Relaxed structures: P63/mmc SrIn2P2(0001) on F-43m BAs(111)B

3 cells of SrIn2P2(0001) on 4 of BAs(111)B, with [01-10] along [10-1]; the film is strained by −5.0% and −5.0% in the plane and +3.2% along its normal. The learned potential PET-MAD placed the film on the substrate, for up to three pairs of terminations. DFT then relaxed up to 6 Å on each side of the interface, with the rest of the substrate held and the rest of the film rigid, and the same atoms of each slab alone.

The strained slab of P63/mmc SrIn2P2(0001) alone (18 In, 18 P and 9 Sr atoms), relaxed in r2SCAN+rVV10:
45
Lattice="6.7606 0 0 -3.3803 5.8548 0 0 0 38.4" pbc="T T F"
In 2.493 0.987 6.302
In -0.892 2.941 6.953
In 2.487 4.891 7.433
P 4.63 1.031 8.091
P 1.383 2.82 8.085
P -1.922 4.969 8.091
Sr 0.25 1.007 10.154
Sr 3.627 2.921 10.154
Sr 0.216 4.893 10.154
P 2.491 0.989 12.143
P -0.889 2.94 12.143
P 2.491 4.892 12.143
In 4.744 0.988 13.351
In 1.364 2.94 13.351
In -2.016 4.892 13.351
In 4.744 0.986 16.127
In 1.363 2.937 16.127
In -2.017 4.889 16.127
P 2.49 0.986 17.339
P -0.89 2.937 17.339
P 2.49 4.889 17.339
Sr 0.238 0.986 19.355
Sr 3.618 2.938 19.355
Sr 0.238 4.889 19.355
P 4.744 0.983 21.372
P 1.364 2.935 21.372
P -2.016 4.886 21.372
In 2.491 0.982 22.584
In -0.889 2.934 22.584
In 2.491 4.886 22.584
In 2.49 0.988 25.358
In -0.89 2.94 25.358
In 2.49 4.891 25.358
P 4.744 0.988 26.569
P 1.364 2.94 26.569
P -2.016 4.892 26.569
Sr 0.238 0.989 28.634
Sr 3.618 2.941 28.634
Sr 0.238 4.893 28.634
P 2.491 0.988 30.604
P -0.889 2.939 30.604
P 2.491 4.891 30.604
In 4.746 0.989 31.889
In 1.366 2.94 31.889
In -2.014 4.892 31.889

The interface (32 As, 32 B, 18 In, 18 P and 9 Sr atoms), relaxed in r2SCAN+rVV10:
109
Lattice="6.7606 0 0 -3.3803 5.8548 0 0 0 64" pbc="T T F"
As -1.663 2.957 7.432
B -0.207 2.083 8.932
B 3.592 2.073 8.92
B -1.673 4.651 8.984
B 1.708 4.896 9.215
As 0.042 0.033 9.444
As 3.377 0.029 9.444
As 1.701 2.927 9.444
As 5.051 2.939 10.078
B 0.003 0.014 11.649
B 3.379 0.015 11.648
B 1.688 2.916 11.666
B 5.073 2.915 11.997
As 5.07 0.942 12.427
As 1.693 0.97 12.366
As 0.022 3.932 12.424
As 3.355 3.919 12.419
B 1.69 0.976 14.482
B 5.07 0.976 14.482
B 0 3.903 14.482
B 3.38 3.903 14.482
As 0 1.952 15.171
As 3.38 1.952 15.171
As -1.69 4.879 15.171
As 1.69 4.879 15.171
B 0 1.952 17.241
B 3.38 1.952 17.241
B -1.69 4.879 17.241
B 1.69 4.879 17.241
As 0 0 17.931
As 3.38 0 17.931
As -1.69 2.927 17.931
As 1.69 2.927 17.931
B 0 0 20.002
B 3.38 0 20.002
B -1.69 2.927 20.002
B 1.69 2.927 20.002
As 1.69 0.976 20.692
As 5.07 0.976 20.692
As 0 3.903 20.692
As 3.38 3.903 20.692
B 1.69 0.976 22.762
B 5.07 0.976 22.762
B 0 3.903 22.762
B 3.38 3.903 22.762
As 0 1.952 23.451
As 3.38 1.952 23.451
As -1.69 4.879 23.451
As 1.69 4.879 23.451
B 3.381 1.951 25.41
B -0.003 1.947 25.569
B -1.69 4.882 25.568
B 1.696 4.876 25.569
As 3.386 0.051 26.21
As 1.734 2.896 26.215
As 5.024 2.904 26.213
As -3.379 5.853 26.251
B 3.423 0.865 28.116
B 2.424 2.452 28.123
B 4.302 2.523 28.12
B -3.377 5.851 28.303
As 1.655 0.875 29.189
As 5.168 0.978 29.182
As 3.326 3.979 29.184
In 4.537 0.093 31.637
In 1.143 1.874 31.629
In 4.382 3.922 31.644
P -0.026 3.914 32.591
P 6.736 0.013 32.929
P 3.352 1.961 32.904
Sr 5.616 1.981 34.892
Sr 2.209 3.911 34.891
Sr -1.139 5.851 34.892
P 4.482 0.011 36.858
P 1.102 1.963 36.858
P 4.482 3.914 36.858
In 6.736 0.011 38.066
In 3.355 1.962 38.066
In -0.025 3.914 38.066
In 6.735 0.008 40.842
In 3.354 1.96 40.842
In -0.026 3.911 40.842
P 4.481 0.008 42.053
P 1.101 1.96 42.053
P 4.481 3.911 42.053
Sr 2.229 0.008 44.069
Sr 5.609 1.96 44.069
Sr 2.229 3.912 44.069
P 6.735 0.005 46.087
P 3.355 1.957 46.087
P -0.025 3.909 46.087
In 4.482 0.005 47.298
In 1.102 1.956 47.298
In 4.482 3.908 47.298
In 4.481 0.01 50.073
In 1.101 1.962 50.073
In 4.481 3.914 50.073
P 6.735 0.011 51.283
P 3.355 1.962 51.283
P -0.025 3.914 51.283
Sr 2.229 0.012 53.349
Sr 5.609 1.963 53.349
Sr 2.229 3.915 53.349
P 4.482 0.01 55.318
P 1.102 1.962 55.318
P 4.482 3.913 55.318
In 6.737 0.011 56.603
In 3.357 1.963 56.603
In -0.023 3.914 56.603
